Relaxed surfaces of NdLuSc2O6 (Pmc21)

Miller indices refer to the conventional cell with roughly a = 8.0 Å, b = 5.5 Å, c = 5.7 Å. A slab's termination, or an adsorbate's site, needn't be the most stable one. Unless it was free, the lattice is the bulk crystal's, which may come from another functional.

A (211) slab (8 Lu, 8 Nd, 48 O and 16 Sc atoms), relaxed in r2SCAN with the first 32 atoms held:
80
Lattice="7.9112 0 0 -0.3951 11.2125 0 0 0 26.3293" pbc="T T F"
O 5.162 0.668 11.035
Lu 4.697 9.391 11.548
Lu 0.607 9.291 11.648
Sc 3.193 0.706 11.735
Sc 7.171 0.723 11.718
O 4.992 5.742 11.779
Sc 3.018 6.419 11.808
Sc 6.951 6.403 11.824
Nd 5.401 3.447 11.887
O 1.009 7.103 11.858
Nd 1.307 3.345 11.991
O 1.234 0.756 12.395
O 3.449 2.562 12.779
O 6.405 10.164 12.764
O 7.506 4.674 12.855
O 3.807 7.985 12.963
O 6.618 1.979 13.366
O 3.353 10.9 13.47
O 2.647 5.386 13.587
O 6.707 7.203 13.75
O 1.009 9.097 13.838
Lu 0.939 6.607 14.351
Lu 4.76 6.507 14.451
Sc 6.951 9.135 14.538
Sc 3.018 9.151 14.521
O 1.234 2.959 14.582
Sc 3.193 3.619 14.627
Sc 7.171 3.635 14.611
Nd 1.643 0.663 14.691
O 5.162 4.319 14.661
Nd 5.46 0.561 14.794
O 4.992 9.184 15.198
O 3.023 5.473 8.047
O 6.581 7.351 8.058
O 6.809 1.383 8.219
O 2.532 11.202 8.187
O 1.05 3.173 8.317
Lu 4.896 0.817 8.933
Lu 1.11 0.988 8.864
Sc 7.046 3.276 8.947
Sc 2.885 3.715 8.978
Nd 1.101 6.373 9.046
Sc 6.775 9.041 9.007
Nd 5.019 6.156 9.119
O 0.931 8.64 9.086
Sc 2.788 9.388 9.083
O 4.852 9.868 9.162
O 4.954 3.424 9.254
O 7.158 5.223 9.933
O 2.625 1.908 10.129
O 3.41 7.556 10.05
O -0.314 10.773 10.162
O 2.374 4.834 10.589
O 7.423 2.498 10.734
O 6.471 8.183 10.816
O 2.568 10.02 10.967
O 2.686 7.336 15.513
O 3.713 1.886 15.621
O 7.224 10.959 15.58
O 0.091 5.189 15.691
O 2.411 10.375 16.172
O 6.821 2.492 16.293
O 7.444 8.088 16.297
O 2.917 4.473 16.61
O 5.16 6.288 16.805
Lu 0.937 3.59 17.099
Lu 5.213 3.809 17.144
O 5.359 0.141 17.234
Sc 7.265 6.211 17.258
Sc 3.065 6.471 17.315
Sc 7.395 0.626 17.414
O 1.37 1.501 17.404
Sc 3.5 1.094 17.453
Nd 5.333 9.087 17.463
Nd 1.237 9.006 17.619
O 1.166 6.64 17.982
O 7.09 4.428 18.109
O 3.414 8.243 18.251
O 4.224 2.552 18.403
O 7.285 10.145 18.397

A (010) slab (4 Lu, 4 Nd, 24 O and 8 Sc atoms), relaxed in r2SCAN:
40
Lattice="5.732 0 0 0 7.9555 0 0 0 25.7888" pbc="T T F"
O 3.75 2.258 7.977
O 3.75 5.697 7.977
Nd 3.047 0 8.471
O 5.399 0 8.526
O 0.584 3.978 8.64
Lu 2.729 3.978 8.732
Sc 5.573 2.048 8.838
Sc 5.573 5.908 8.838
O 1.739 1.487 9.818
O 1.739 6.469 9.818
O 4.814 1.882 10.661
O 4.814 6.073 10.661
O 3.169 3.978 10.805
Nd 0.366 0 11.329
Sc 2.866 2.005 11.482
Sc 2.866 5.951 11.482
Lu 5.257 3.978 11.814
O 2.713 0 12.109
O 1.159 2.609 12.586
O 1.159 5.347 12.586
O 4.025 2.609 13.203
O 4.025 5.347 13.203
O 5.579 0 13.68
Lu 2.391 3.978 13.975
Sc 0 2.005 14.307
Sc 0 5.951 14.307
Nd 3.232 0 14.46
O 0.303 3.978 14.984
O 1.948 1.882 15.128
O 1.948 6.073 15.128
O 4.605 1.487 15.971
O 4.605 6.469 15.971
Sc 2.707 2.048 16.951
Sc 2.707 5.908 16.951
O 3.45 3.978 17.149
Lu 5.596 3.978 17.057
Nd 0.181 0 17.318
O 2.533 0 17.263
O 0.884 2.258 17.812
O 0.884 5.697 17.812

A (001) slab (4 Lu, 4 Nd, 24 O and 8 Sc atoms), relaxed in r2SCAN with the first 16 atoms held:
40
Lattice="5.4526 0 0 0 7.9555 0 0 0 26.3419" pbc="T T F"
Lu 1.266 3.978 11.393
O 4.66 0 11.542
Sc 4.073 2.052 11.746
Sc 4.073 5.903 11.746
Nd 1.463 0 12.09
O 3.324 3.978 12.123
O 0.318 2.573 12.85
O 0.318 5.383 12.85
O 3.043 1.552 13.492
O 3.043 6.403 13.492
Lu 4.187 3.978 14.259
O 0.792 0 14.408
Sc 1.379 2.052 14.612
Sc 1.379 5.903 14.612
Nd 3.989 0 14.956
O 2.129 3.978 14.989
O 3.295 1.973 8.019
O 3.295 5.983 8.019
O 0.853 0 8.628
Lu 3.94 3.978 8.76
Sc 1.497 1.936 8.932
Sc 1.497 6.019 8.932
Nd 4.065 0 9.103
O 1.909 3.978 9.232
O 5.197 2.561 10.018
O 5.197 5.395 10.018
O 2.41 1.554 10.637
O 2.41 6.402 10.637
O 5.085 2.525 15.625
O 5.085 5.43 15.625
O 2.487 1.504 16.333
O 2.487 6.452 16.333
Lu 1.436 3.978 17.229
O 4.532 0 17.417
Sc 4.246 2.154 17.403
Sc 4.246 5.801 17.403
Nd 1.326 0 17.746
O 3.443 3.978 17.84
O 0.59 2.264 18.247
O 0.59 5.691 18.247

A (210) slab (8 Lu, 8 Nd, 48 O and 16 Sc atoms), relaxed in r2SCAN:
80
Lattice="5.732 0 0 0 13.4986 0 0 0 29.3077" pbc="T T F"
O 2.966 9.868 8.002
O 1.575 6.107 8.431
O 4.313 5.844 8.57
Nd 3.024 7.768 8.822
Sc 2.811 4.626 8.93
O 1.236 3.232 9.168
Sc 2.733 11.161 9.329
Lu 2.405 1.369 9.415
O 0.447 0.498 9.501
O 3.865 2.925 9.702
O 3.32 13.045 10.098
Nd 0.161 5.836 10.174
Sc 5.653 2.357 10.387
O 1.089 10.857 10.408
O 1.546 7.975 10.712
O 4.002 10.477 10.73
Lu 5.419 12.563 10.836
O 2.605 5.326 10.911
O 4.435 7.617 10.852
Sc 5.657 9.237 10.962
O 1.837 1.728 11.519
O 5.536 3.997 11.811
O 4.709 1.136 11.905
Nd 3.216 3.55 12.148
Sc 2.814 7.057 12.087
Sc 2.928 0.141 12.274
Lu 2.523 10.457 12.438
O 1.137 12.535 12.547
O 0.373 9.621 12.862
O 3.972 12.019 12.977
O 1.157 6.514 13.373
O 3.27 8.698 13.423
O 4.021 5.99 13.534
Nd 0.379 1.454 13.723
Sc 0.032 4.793 13.735
Sc 0.016 11.426 13.939
O 1.761 3.66 13.986
Lu 5.359 7.957 14.124
O 2.71 0.929 14.156
O 4.678 3.175 14.459
O 1.812 10.891 14.849
Lu 2.493 6.109 15.184
O 5.576 13.137 15.152
O 4.627 10.406 15.322
Sc 2.882 2.64 15.369
Sc 2.898 9.273 15.572
Nd 3.245 12.612 15.584
O 1.155 8.076 15.773
O 0.404 5.368 15.885
O 4.023 7.552 15.935
O 1.106 2.047 16.331
O 3.239 4.444 16.446
O 4.003 1.531 16.76
Lu 5.389 3.609 16.87
Sc 0.062 0.426 17.034
Sc 5.68 7.009 17.221
Nd 0.35 10.516 17.159
O 1.843 12.93 17.403
O 2.67 10.069 17.496
O 4.703 12.338 17.789
Sc 2.791 4.829 18.345
O 5.471 8.74 18.397
Lu 2.553 1.503 18.472
O 1.569 6.449 18.456
O 1.136 3.588 18.577
O 4.412 6.091 18.596
O 3.955 3.209 18.9
Sc 2.787 11.708 18.921
Nd 3.027 8.23 19.133
O 0.454 1.021 19.21
O 0.999 11.14 19.605
O 3.313 0.069 19.807
Lu 5.271 12.697 19.892
Sc 5.599 2.905 19.979
O 4.102 10.833 20.14
Sc 5.678 9.44 20.377
Nd 0.158 6.298 20.486
O 1.447 8.222 20.738
O 4.441 7.958 20.877
O 0.1 4.198 21.306

A (100) slab (8 Lu, 8 Nd, 48 O and 16 Sc atoms), relaxed in r2SCAN:
80
Lattice="5.732 0 0 0 10.9052 0 0 0 31.4309" pbc="T T F"
O 3.23 7.472 7.741
O 0.364 8.885 7.741
Lu 5.27 7.011 8.167
Lu 2.404 9.347 8.167
O 1.271 0.276 9.191
O 4.137 5.176 9.191
O 0.985 5.822 9.265
O 3.851 10.536 9.265
Sc 2.802 6.579 9.585
Sc 5.669 9.779 9.585
Sc 2.884 1.335 9.828
Sc 0.018 4.117 9.828
O 4.65 7.891 10.051
O 1.784 8.467 10.051
O 4.515 2.513 10.283
O 1.649 2.939 10.283
O 2.648 6.239 11.698
Nd 0.345 6.979 11.661
Nd 3.211 9.378 11.661
O 5.514 10.119 11.698
O 2.678 0.763 11.774
Nd 0.322 1.475 11.756
Nd 3.188 3.978 11.756
O 5.544 4.69 11.774
O 4.561 7.894 13.203
O 1.695 8.463 13.203
O 4.615 2.408 13.334
O 1.749 3.045 13.334
Sc 2.861 1.365 13.812
Sc 5.727 4.088 13.812
Sc 2.85 6.838 13.765
Sc 5.716 9.519 13.765
O 1.096 0.31 14.283
O 3.962 5.142 14.283
O 1.115 5.761 14.353
O 3.981 10.597 14.353
Lu 5.374 1.258 15.685
O 3.237 2.132 15.745
O 0.371 3.32 15.745
Lu 2.508 4.194 15.685
Lu 5.374 6.711 15.746
O 3.237 7.585 15.686
O 0.371 8.773 15.686
Lu 2.508 9.647 15.746
O 1.115 0.308 17.078
O 3.981 5.144 17.078
O 1.096 5.763 17.148
O 3.962 10.595 17.148
Sc 2.861 6.817 17.619
Sc 5.727 9.541 17.619
Sc 2.85 1.386 17.666
Sc 5.716 4.067 17.666
O 4.615 7.861 18.097
O 1.749 8.497 18.097
O 4.561 2.442 18.228
O 1.695 3.011 18.228
O 2.648 0.786 19.733
O 5.514 4.666 19.733
O 2.678 6.215 19.657
Nd 0.322 6.927 19.675
Nd 3.188 9.43 19.675
O 5.544 10.143 19.657
Nd 0.345 1.527 19.77
Nd 3.211 3.926 19.77
O 4.515 7.966 21.148
O 1.649 8.392 21.148
O 4.65 2.438 21.38
O 1.784 3.014 21.38
Sc 2.884 6.788 21.603
Sc 0.018 9.57 21.603
Sc 2.802 1.126 21.846
Sc 5.669 4.326 21.846
O 0.985 0.369 22.166
O 3.851 5.083 22.166
O 1.271 5.729 22.24
O 4.137 10.629 22.24
Lu 5.27 1.558 23.264
Lu 2.404 3.894 23.264
O 3.23 2.02 23.69
O 0.364 3.433 23.69
